Relaxed crystal structures

LaZr35 (P-6m2), relaxed in r2SCAN:
{"group": "P-6m2", "cell": {"a": 9.765, "c": 10.36}, "sites": [["La", "1a", 0, 0, 0], ["Zr", "1c", "1/3", "2/3", 0], ["Zr", "1e", "2/3", "1/3", 0], ["Zr", "6l", 0.337, -0.0026, 0], ["Zr", "1b", 0, 0, 0.5], ["Zr", "1d", "1/3", "2/3", 0.5], ["Zr", "1f", "2/3", "1/3", 0.5], ["Zr", "6m", 0.3342, 0.0007, 0.5], ["Zr", "6n", 0.1143, 0.8857, 0.2554], ["Zr", "6n", 0.4449, 0.5551, 0.2514], ["Zr", "6n", 0.7782, 0.2218, 0.25]]}

CaZr35 (P-6m2), relaxed in r2SCAN:
{"group": "P-6m2", "cell": {"a": 9.766, "c": 10.334}, "sites": [["Ca", "1a", 0, 0, 0], ["Zr", "1c", "1/3", "2/3", 0], ["Zr", "1e", "2/3", "1/3", 0], ["Zr", "6l", 0.3372, -0.0002, 0], ["Zr", "1b", 0, 0, 0.5], ["Zr", "1d", "1/3", "2/3", 0.5], ["Zr", "1f", "2/3", "1/3", 0.5], ["Zr", "6m", 0.3334, -0.0001, 0.5], ["Zr", "6n", 0.114, 0.886, 0.2536], ["Zr", "6n", 0.4448, 0.5552, 0.2511], ["Zr", "6n", 0.7784, 0.2216, 0.2507]]}

AcZr35 (P-6m2), relaxed in r2SCAN:
{"group": "P-6m2", "cell": {"a": 9.777, "c": 10.385}, "sites": [["Ac", "1a", 0, 0, 0], ["Zr", "1c", "1/3", "2/3", 0], ["Zr", "1e", "2/3", "1/3", 0], ["Zr", "6l", 0.3381, -0.0034, 0], ["Zr", "1b", 0, 0, 0.5], ["Zr", "1d", "1/3", "2/3", 0.5], ["Zr", "1f", "2/3", "1/3", 0.5], ["Zr", "6m", 0.3348, 0.0012, 0.5], ["Zr", "6n", 0.1152, 0.8848, 0.2573], ["Zr", "6n", 0.445, 0.555, 0.2519], ["Zr", "6n", 0.778, 0.222, 0.2501]]}

Zr35Te (P-6m2), relaxed in r2SCAN:
{"group": "P-6m2", "cell": {"a": 9.706, "c": 10.315}, "sites": [["Te", "1a", 0, 0, 0], ["Zr", "1c", "1/3", "2/3", 0], ["Zr", "1e", "2/3", "1/3", 0], ["Zr", "6l", 0.3316, 0.0032, 0], ["Zr", "1b", 0, 0, 0.5], ["Zr", "1d", "1/3", "2/3", 0.5], ["Zr", "1f", "2/3", "1/3", 0.5], ["Zr", "6m", 0.3321, -0.0017, 0.5], ["Zr", "6n", 0.1104, 0.8896, 0.2499], ["Zr", "6n", 0.4455, 0.5545, 0.2489], ["Zr", "6n", 0.7762, 0.2238, 0.2529]]}

Zr35Po (P-6m2), relaxed in r2SCAN:
{"group": "P-6m2", "cell": {"a": 9.723, "c": 10.342}, "sites": [["Po", "1a", 0, 0, 0], ["Zr", "1c", "1/3", "2/3", 0], ["Zr", "1e", "2/3", "1/3", 0], ["Zr", "6l", 0.3346, 0.0026, 0], ["Zr", "1b", 0, 0, 0.5], ["Zr", "1d", "1/3", "2/3", 0.5], ["Zr", "1f", "2/3", "1/3", 0.5], ["Zr", "6m", 0.3326, -0.0013, 0.5], ["Zr", "6n", 0.1117, 0.8883, 0.2525], ["Zr", "6n", 0.4456, 0.5544, 0.2498], ["Zr", "6n", 0.7762, 0.2238, 0.2529]]}

Zr35Ru (P-6m2), relaxed in r2SCAN:
{"group": "P-6m2", "cell": {"a": 9.703, "c": 10.208}, "sites": [["Ru", "1a", 0, 0, 0], ["Zr", "1c", "1/3", "2/3", 0], ["Zr", "1e", "2/3", "1/3", 0], ["Zr", "6l", 0.3346, 0.0079, 0], ["Zr", "1b", 0, 0, 0.5], ["Zr", "1d", "1/3", "2/3", 0.5], ["Zr", "1f", "2/3", "1/3", 0.5], ["Zr", "6m", 0.3301, -0.0034, 0.5], ["Zr", "6n", 0.1066, 0.8934, 0.2401], ["Zr", "6n", 0.4441, 0.5559, 0.2472], ["Zr", "6n", 0.7771, 0.2229, 0.2519]]}

LaZr35 (P-6m2), relaxed in PBEsol:
{"group": "P-6m2", "cell": {"a": 9.576, "c": 10.28}, "sites": [["La", "1a", 0, 0, 0], ["Zr", "1c", "1/3", "2/3", 0], ["Zr", "1e", "2/3", "1/3", 0], ["Zr", "6l", 0.3365, -0.0022, 0], ["Zr", "1b", 0, 0, 0.5], ["Zr", "1d", "1/3", "2/3", 0.5], ["Zr", "1f", "2/3", "1/3", 0.5], ["Zr", "6m", 0.3341, 0.0007, 0.5], ["Zr", "6n", 0.1139, 0.8861, 0.2554], ["Zr", "6n", 0.4449, 0.5551, 0.251], ["Zr", "6n", 0.778, 0.222, 0.2501]]}

LaZr35 (P6/mmm), relaxed in r2SCAN:
{"group": "P6/mmm", "cell": {"a": 10.114, "c": 9.535}, "sites": [["La", "1a", 0, 0, 0], ["Zr", "2e", 0, 0, 0.3355], ["Zr", "3f", 0.5, 0, 0], ["Zr", "6i", 0.5, 0, 0.3338], ["Zr", "4h", "1/3", "2/3", 0.1689], ["Zr", "12o", 0.1691, 0.3382, 0.1726], ["Zr", "2d", "1/3", "2/3", 0.5], ["Zr", "6m", 0.1671, 0.3342, 0.5]]}

CaZr35 (P6/mmm), relaxed in r2SCAN:
{"group": "P6/mmm", "cell": {"a": 10.091, "c": 9.518}, "sites": [["Ca", "1a", 0, 0, 0], ["Zr", "2e", 0, 0, 0.3353], ["Zr", "3f", 0.5, 0, 0], ["Zr", "6i", 0.5, 0, 0.3332], ["Zr", "4h", "1/3", "2/3", 0.1681], ["Zr", "12o", 0.1686, 0.3372, 0.1701], ["Zr", "2d", "1/3", "2/3", 0.5], ["Zr", "6m", 0.167, 0.334, 0.5]]}

LaZr35 (P-6m2), relaxed in r2SCAN:
{"group": "P-6m2", "cell": {"a": 10.115, "c": 9.501}, "sites": [["La", "1a", 0, 0, 0], ["Zr", "3j", 0.5004, 0.4996, 0], ["Zr", "1e", "2/3", "1/3", 0], ["Zr", "3j", 0.1686, 0.8314, 0], ["Zr", "2g", 0, 0, 0.337], ["Zr", "6n", 0.4997, 0.5003, 0.3341], ["Zr", "2i", "2/3", "1/3", 0.3343], ["Zr", "6n", 0.1665, 0.8335, 0.3334], ["Zr", "2h", "1/3", "2/3", 0.1657], ["Zr", "6n", 0.8301, 0.1699, 0.1693], ["Zr", "1d", "1/3", "2/3", 0.5], ["Zr", "3k", 0.833, 0.167, 0.5]]}
